Relaxed structures: R-3c Ni3C(01-12) on P-6m2 WC(11-20)

3 cells of Ni3C(01-12) on 5 of WC(11-20), with [01-1-1] along [1-100]; the film is strained by +3.8% and +0.5% in the plane and −1.4% along its normal. The learned potential PET-MAD placed the film on the substrate, for up to three pairs of terminations. DFT then relaxed up to 6 Å on each side of the interface, with the rest of the substrate held and the rest of the film rigid, and the same atoms of each slab alone.

The interface (64 C, 72 Ni and 40 W atoms), relaxed in r2SCAN+rVV10:
176
Lattice="0 5.0315 0 -14.1644 0 0 0 0 38.4" pbc="T T F"
C -12.747 0.961 7.604
C -9.914 0.961 7.604
C -7.081 0.961 7.604
C -4.248 0.961 7.604
C -1.415 0.961 7.604
W -11.332 2.423 7.571
W -8.499 2.423 7.571
W -5.666 2.423 7.571
W -2.833 2.423 7.571
W 0 2.423 7.571
W -11.331 0.006 8.868
W -8.498 0.006 8.868
W -5.665 0.006 8.868
W -2.832 0.006 8.868
W 0.001 0.006 8.868
C -12.749 3.365 8.899
C -9.916 3.365 8.899
C -7.083 3.365 8.899
C -4.25 3.365 8.899
C -1.417 3.365 8.899
C -12.75 0.836 10.369
C -9.917 0.836 10.369
C -7.084 0.836 10.369
C -4.251 0.836 10.369
C -1.418 0.836 10.369
W -11.332 2.526 10.369
W -8.499 2.526 10.369
W -5.666 2.526 10.369
W -2.833 2.526 10.369
W 0 2.526 10.369
W -11.331 0 11.813
W -8.498 0 11.813
W -5.665 0 11.813
W -2.832 0 11.813
W 0.001 0 11.813
C -12.75 3.351 11.818
C -9.917 3.351 11.818
C -7.084 3.351 11.818
C -4.252 3.351 11.818
C -1.419 3.351 11.818
C -12.741 0.841 13.263
C -9.911 0.842 13.273
C -7.09 0.844 13.269
C -4.256 0.841 13.253
C -1.415 0.847 13.25
W -14.162 2.516 13.272
W -11.329 2.517 13.283
W -8.501 2.519 13.283
W -5.671 2.516 13.275
W -2.836 2.516 13.268
W -14.16 0 14.692
W -11.326 0.001 14.725
W -8.498 0.012 14.737
W -2.837 0 14.68
C -12.741 3.35 14.731
C -9.915 3.359 14.744
C -7.086 3.356 14.732
C -4.26 3.351 14.718
C -1.419 3.355 14.712
W -5.672 5.031 14.709
C -4.259 0.835 16.119
C -1.419 0.883 16.105
C -12.741 0.827 16.157
C -9.903 0.848 16.204
C -7.088 0.855 16.202
W -11.332 2.531 16.22
W -5.657 2.521 16.196
W -2.846 2.527 16.185
W 0 2.518 16.189
W -8.499 2.557 16.22
C -1.436 3.427 17.518
C -7.064 3.484 17.47
W -2.791 5.029 17.465
W -0.084 4.998 17.504
C -12.806 3.413 17.57
C -4.241 3.439 17.579
C -9.917 3.512 17.58
W -11.361 5.029 17.605
W -5.646 5.012 17.586
W -8.452 0.017 17.654
Ni -9.96 1.921 18.585
Ni -4.283 1.853 18.823
Ni -13.449 1.904 18.897
Ni -7.795 2.755 18.979
Ni -12.94 4.183 19.343
Ni -3.849 4.229 19.367
Ni -1.351 3.355 19.533
Ni -6.498 0.847 19.88
Ni -1.796 0.827 19.864
Ni -10.613 3.703 20.103
Ni -11.46 1.022 20.205
Ni -5.886 3.431 20.185
C -7.51 4.331 20.341
C -0.353 1.967 20.45
C -9.842 2.029 20.471
C -4.988 1.841 20.613
C -2.62 4.36 20.698
Ni -8.944 0.412 20.825
C -12.173 4.441 20.943
Ni -13.755 0.419 21.246
Ni -12.986 2.808 21.325
Ni -3.468 2.781 21.294
Ni -8.37 2.921 21.26
Ni -4.241 0.331 21.354
Ni -10.573 2.187 22.236
Ni -1.142 2.228 22.151
Ni -6.725 4.693 22.166
Ni -5.89 2.114 22.256
Ni -1.821 4.729 22.269
Ni -11.166 4.745 22.375
Ni -8.214 1.491 23.336
Ni -12.919 1.504 23.4
Ni -3.449 1.522 23.421
Ni -13.732 4.04 23.393
Ni -8.989 4.024 23.366
Ni -4.306 4.03 23.408
C -9.777 2.402 23.895
C -5.071 2.393 23.901
C -0.353 2.402 23.869
C -12.136 4.918 23.936
C -7.408 4.919 23.876
C -2.694 4.912 23.912
Ni -10.566 0.791 24.464
Ni -5.845 0.791 24.464
Ni -1.123 0.791 24.464
Ni -11.353 3.306 24.463
Ni -6.632 3.306 24.463
Ni -1.91 3.306 24.463
Ni -12.955 0.113 25.555
Ni -8.233 0.113 25.555
Ni -3.512 0.113 25.555
Ni -13.685 2.63 25.556
Ni -8.963 2.63 25.556
Ni -4.242 2.63 25.556
Ni -11.348 1.979 26.634
Ni -6.627 1.979 26.634
Ni -1.906 1.979 26.634
Ni -10.567 4.495 26.634
Ni -5.846 4.495 26.634
Ni -1.124 4.495 26.634
C -12.148 0.364 27.194
C -7.426 0.364 27.194
C -2.705 0.364 27.194
C -9.768 2.88 27.195
C -5.046 2.88 27.195
C -0.325 2.88 27.195
Ni -13.719 1.26 27.772
Ni -8.998 1.26 27.772
Ni -4.276 1.26 27.772
Ni -12.918 3.776 27.772
Ni -8.196 3.776 27.772
Ni -3.475 3.776 27.772
Ni -11.359 0.621 28.826
Ni -6.638 0.621 28.826
Ni -1.917 0.621 28.826
Ni -10.558 3.134 28.826
Ni -5.836 3.134 28.826
Ni -1.115 3.134 28.826
Ni -12.945 2.451 30.045
Ni -8.224 2.451 30.045
Ni -3.502 2.451 30.045
Ni -13.701 4.968 30.045
Ni -8.98 4.968 30.045
Ni -4.258 4.968 30.045
C -12.165 0.845 30.547
C -7.444 0.845 30.547
C -2.723 0.845 30.547
C -9.756 3.361 30.553
C -5.035 3.361 30.553
C -0.314 3.361 30.553
Ni -10.557 1.721 30.83
Ni -5.835 1.721 30.83
Ni -1.114 1.721 30.83
Ni -11.368 4.232 30.827
Ni -6.647 4.232 30.827
Ni -1.925 4.232 30.827

The strained slab of R-3c Ni3C(01-12) alone (24 C and 72 Ni atoms), relaxed in r2SCAN+rVV10:
96
Lattice="0 5.0315 0 -14.1644 0 0 0 0 25.6" pbc="T T F"
Ni -13.523 1.724 6.943
Ni -8.796 1.725 6.943
Ni -4.076 1.724 6.943
Ni -13.129 4.24 6.943
Ni -8.402 4.24 6.942
Ni -3.683 4.24 6.943
Ni -11.359 1.017 7.919
Ni -6.635 1.016 7.918
Ni -1.913 1.015 7.917
Ni -10.565 3.533 7.92
Ni -5.846 3.531 7.918
Ni -1.125 3.531 7.919
C -9.779 1.905 8.4
C -5.057 1.906 8.401
C -0.336 1.906 8.403
C -12.145 4.421 8.399
C -7.423 4.422 8.402
C -2.703 4.422 8.402
Ni -13.714 0.313 9.076
Ni -8.994 0.312 9.075
Ni -4.272 0.313 9.076
Ni -12.93 2.829 9.074
Ni -8.21 2.829 9.075
Ni -3.488 2.829 9.076
Ni -10.584 2.154 10.091
Ni -5.863 2.154 10.091
Ni -1.142 2.154 10.092
Ni -11.341 4.67 10.091
Ni -6.618 4.67 10.091
Ni -1.897 4.67 10.091
Ni -12.916 1.496 11.21
Ni -8.194 1.496 11.21
Ni -3.473 1.496 11.211
Ni -13.732 4.011 11.21
Ni -9.011 4.012 11.21
Ni -4.289 4.011 11.21
C -9.785 2.383 11.737
C -5.064 2.383 11.737
C -0.342 2.383 11.737
C -12.141 4.899 11.736
C -7.42 4.899 11.736
C -2.698 4.899 11.737
Ni -10.57 0.772 12.299
Ni -5.849 0.772 12.299
Ni -1.127 0.772 12.299
Ni -11.357 3.287 12.298
Ni -6.636 3.287 12.298
Ni -1.914 3.287 12.298
Ni -12.959 0.094 13.391
Ni -8.237 0.094 13.391
Ni -3.516 0.094 13.391
Ni -13.688 2.61 13.392
Ni -8.967 2.61 13.392
Ni -4.245 2.61 13.392
Ni -11.352 1.96 14.469
Ni -6.631 1.96 14.469
Ni -1.909 1.96 14.469
Ni -10.571 4.476 14.47
Ni -5.849 4.476 14.47
Ni -1.128 4.476 14.47
C -12.152 0.345 15.03
C -7.43 0.345 15.03
C -2.709 0.345 15.03
C -9.771 2.861 15.03
C -5.05 2.861 15.03
C -0.329 2.861 15.03
Ni -13.723 1.241 15.608
Ni -9.002 1.241 15.608
Ni -4.28 1.241 15.608
Ni -12.921 3.757 15.608
Ni -8.2 3.757 15.608
Ni -3.478 3.757 15.608
Ni -11.363 0.602 16.662
Ni -6.642 0.602 16.662
Ni -1.92 0.602 16.662
Ni -10.562 3.115 16.662
Ni -5.84 3.115 16.662
Ni -1.119 3.115 16.662
Ni -12.949 2.432 17.88
Ni -8.228 2.432 17.88
Ni -3.506 2.432 17.88
Ni -13.705 4.949 17.88
Ni -8.984 4.949 17.88
Ni -4.262 4.949 17.88
C -12.169 0.826 18.383
C -7.448 0.826 18.383
C -2.726 0.826 18.383
C -9.76 3.342 18.388
C -5.039 3.342 18.388
C -0.317 3.342 18.388
Ni -10.561 1.702 18.666
Ni -5.839 1.702 18.666
Ni -1.118 1.702 18.666
Ni -11.372 4.213 18.662
Ni -6.651 4.213 18.662
Ni -1.929 4.213 18.662

The interface (64 C, 72 Ni and 40 W atoms), relaxed in r2SCAN+rVV10:
176
Lattice="0 5.0315 0 -14.1644 0 0 0 0 38.4" pbc="T T F"
C -12.747 0.961 7.507
C -9.914 0.961 7.507
C -7.081 0.961 7.507
C -4.248 0.961 7.507
C -1.415 0.961 7.507
W -11.332 2.423 7.474
W -8.499 2.423 7.474
W -5.666 2.423 7.474
W -2.833 2.423 7.474
W 0 2.423 7.474
W -11.331 0.006 8.771
W -8.498 0.006 8.771
W -5.665 0.006 8.771
W -2.832 0.006 8.771
W 0.001 0.006 8.771
C -12.749 3.365 8.802
C -9.916 3.365 8.802
C -7.083 3.365 8.802
C -4.25 3.365 8.802
C -1.417 3.365 8.802
C -12.75 0.836 10.272
C -9.917 0.836 10.272
C -7.084 0.836 10.272
C -4.251 0.836 10.272
C -1.418 0.836 10.272
W -11.332 2.526 10.272
W -8.499 2.526 10.272
W -5.666 2.526 10.272
W -2.833 2.526 10.272
W 0 2.526 10.272
W -11.331 0 11.717
W -8.498 0 11.717
W -5.665 0 11.717
W -2.832 0 11.717
W 0.001 0 11.717
C -12.75 3.351 11.721
C -9.917 3.351 11.721
C -7.084 3.351 11.721
C -4.252 3.351 11.721
C -1.419 3.351 11.721
C -12.748 0.842 13.17
C -9.918 0.843 13.16
C -7.078 0.841 13.161
C -4.246 0.839 13.163
C -1.411 0.835 13.169
W -14.162 2.513 13.182
W -11.332 2.52 13.182
W -8.499 2.519 13.176
W -5.664 2.514 13.171
W -2.83 2.51 13.175
W -11.333 0.008 14.606
W -8.493 0.003 14.597
C -4.243 3.341 14.622
C -1.411 3.336 14.631
C -12.746 3.356 14.643
C -9.915 3.361 14.628
C -7.081 3.354 14.625
W -5.66 5.029 14.601
W -2.83 5.015 14.615
W 0 5.027 14.624
C -9.895 0.856 16.025
C -4.225 0.831 16.076
C -1.427 0.814 16.081
C -12.759 0.853 16.096
C -7.068 0.853 16.054
W -14.162 2.519 16.117
W -11.318 2.537 16.12
W -8.497 2.533 16.106
W -5.664 2.514 16.085
W -2.833 2.495 16.084
W -8.476 0.025 17.431
C -4.287 3.413 17.407
C -1.414 3.397 17.4
C -9.895 3.495 17.443
W -11.312 0.03 17.459
C -12.699 3.494 17.459
C -7.068 3.453 17.46
W -5.659 5.004 17.462
W -2.828 4.95 17.533
W -0.027 5.012 17.528
Ni -10.12 2.049 18.752
Ni -0.777 2.285 18.835
Ni -5.344 2.378 18.777
C -1.524 0.479 19.184
C -6.261 0.643 19.373
Ni -12.137 3.601 19.404
C -11.197 0.422 19.485
Ni -12.809 1.254 19.479
Ni -7.277 3.828 19.47
Ni -9.616 4.466 19.546
Ni -7.956 1.35 19.619
Ni -3.15 1.478 19.588
Ni -4.689 4.682 19.746
Ni -2.502 3.866 19.901
Ni -0.108 4.501 19.979
C -13.622 2.729 20.242
C -8.828 2.873 20.173
C -4.104 2.933 20.215
Ni -10.386 2.9 21.228
Ni -5.678 2.969 21.232
Ni -11.116 0.434 21.294
Ni -6.383 0.486 21.273
Ni -1.724 0.587 21.291
Ni -0.959 2.807 21.353
Ni -12.812 2.392 22.045
Ni -8.114 2.404 22.067
Ni -3.417 2.407 22.096
Ni -8.842 4.888 22.209
Ni -4.139 4.916 22.293
Ni -13.64 4.931 22.358
C -12.049 0.787 22.826
C -7.326 0.801 22.808
C -2.586 0.808 22.842
C -9.657 3.307 22.872
C -4.951 3.316 22.891
C -0.206 3.284 22.92
Ni -10.478 1.698 23.42
Ni -5.758 1.702 23.422
Ni -11.216 4.203 23.44
Ni -6.52 4.213 23.426
Ni -1.792 4.197 23.424
Ni -1.02 1.681 23.509
Ni -12.806 1.043 24.487
Ni -8.085 1.043 24.487
Ni -3.364 1.043 24.487
Ni -13.536 3.56 24.488
Ni -8.815 3.56 24.488
Ni -4.093 3.56 24.488
Ni -10.422 0.366 25.579
Ni -5.701 0.366 25.579
Ni -0.979 0.366 25.579
Ni -11.201 2.881 25.579
Ni -6.479 2.881 25.579
Ni -1.758 2.881 25.579
C -11.993 1.263 26.142
C -7.272 1.263 26.142
C -2.55 1.263 26.142
C -9.63 3.78 26.14
C -4.908 3.78 26.14
C -0.187 3.78 26.14
Ni -13.577 2.156 26.674
Ni -8.856 2.156 26.674
Ni -4.135 2.156 26.674
Ni -12.767 4.672 26.674
Ni -8.045 4.672 26.674
Ni -3.324 4.672 26.674
Ni -11.189 1.506 27.783
Ni -6.467 1.506 27.783
Ni -1.746 1.506 27.783
Ni -10.433 4.022 27.782
Ni -5.712 4.022 27.782
Ni -0.99 4.022 27.782
Ni -13.572 0.822 28.811
Ni -8.851 0.822 28.811
Ni -4.13 0.822 28.811
Ni -12.768 3.337 28.81
Ni -8.046 3.337 28.81
Ni -3.325 3.337 28.81
C -11.999 1.739 29.477
C -7.277 1.739 29.477
C -2.556 1.739 29.477
C -9.618 4.255 29.475
C -4.896 4.255 29.475
C -0.175 4.255 29.475
Ni -11.217 0.106 29.945
Ni -6.495 0.106 29.945
Ni -1.774 0.106 29.945
Ni -10.401 2.623 29.943
Ni -5.679 2.623 29.943
Ni -0.958 2.623 29.943
Ni -12.976 1.934 30.942
Ni -8.255 1.934 30.942
Ni -3.534 1.934 30.942
Ni -13.365 4.449 30.943
Ni -8.643 4.449 30.943
Ni -3.922 4.449 30.943

The strained slab of R-3c Ni3C(01-12) alone (24 C and 72 Ni atoms), relaxed in r2SCAN+rVV10:
96
Lattice="0 5.0315 0 -14.1644 0 0 0 0 25.6" pbc="T T F"
Ni -11.173 1.886 6.958
Ni -6.451 1.886 6.958
Ni -1.73 1.886 6.958
Ni -10.354 4.402 6.958
Ni -5.632 4.402 6.958
Ni -0.911 4.402 6.958
C -11.963 0.235 7.221
C -7.242 0.235 7.221
C -2.52 0.235 7.221
C -9.564 2.751 7.221
C -4.842 2.751 7.221
C -0.121 2.751 7.221
Ni -13.508 1.14 7.702
Ni -8.787 1.14 7.702
Ni -4.066 1.14 7.702
Ni -12.739 3.656 7.701
Ni -8.018 3.656 7.702
Ni -3.297 3.656 7.701
Ni -11.17 0.484 8.95
Ni -6.448 0.484 8.95
Ni -1.727 0.484 8.95
Ni -10.357 3 8.95
Ni -5.635 3 8.95
Ni -0.914 3 8.95
Ni -12.727 2.369 9.978
Ni -8.005 2.369 9.978
Ni -3.284 2.369 9.978
Ni -13.521 4.884 9.978
Ni -8.8 4.885 9.978
Ni -4.078 4.885 9.978
C -11.954 0.754 10.573
C -7.233 0.754 10.573
C -2.511 0.754 10.573
C -9.573 3.27 10.572
C -4.851 3.27 10.572
C -0.13 3.27 10.572
Ni -10.377 1.658 11.147
Ni -5.655 1.658 11.147
Ni -0.934 1.659 11.148
Ni -11.15 4.174 11.148
Ni -6.429 4.174 11.148
Ni -1.707 4.174 11.148
Ni -12.76 0.996 12.209
Ni -8.039 0.996 12.209
Ni -3.317 0.996 12.209
Ni -13.49 3.513 12.21
Ni -8.769 3.513 12.21
Ni -4.047 3.513 12.21
Ni -10.376 0.319 13.302
Ni -5.655 0.319 13.302
Ni -0.933 0.319 13.302
Ni -11.155 2.834 13.302
Ni -6.433 2.834 13.302
Ni -1.712 2.834 13.302
C -11.947 1.216 13.864
C -7.226 1.216 13.864
C -2.504 1.216 13.864
C -9.584 3.732 13.862
C -4.862 3.732 13.862
C -0.141 3.732 13.862
Ni -13.531 2.109 14.396
Ni -8.81 2.109 14.396
Ni -4.088 2.109 14.396
Ni -12.721 4.625 14.397
Ni -7.999 4.625 14.397
Ni -3.278 4.625 14.397
Ni -11.143 1.458 15.506
Ni -6.421 1.458 15.506
Ni -1.7 1.458 15.506
Ni -10.387 3.975 15.505
Ni -5.666 3.975 15.505
Ni -0.944 3.975 15.505
Ni -13.526 0.774 16.533
Ni -8.805 0.774 16.533
Ni -4.083 0.774 16.533
Ni -12.722 3.29 16.533
Ni -8 3.29 16.533
Ni -3.279 3.29 16.533
C -11.953 1.692 17.2
C -7.231 1.692 17.2
C -2.51 1.692 17.2
C -9.572 4.208 17.198
C -4.85 4.208 17.198
C -0.129 4.208 17.198
Ni -11.171 0.059 17.667
Ni -6.449 0.059 17.667
Ni -1.728 0.059 17.667
Ni -10.355 2.576 17.666
Ni -5.633 2.576 17.666
Ni -0.912 2.576 17.666
Ni -12.931 1.887 18.665
Ni -8.209 1.887 18.665
Ni -3.488 1.887 18.665
Ni -13.319 4.402 18.666
Ni -8.597 4.402 18.666
Ni -3.876 4.402 18.666
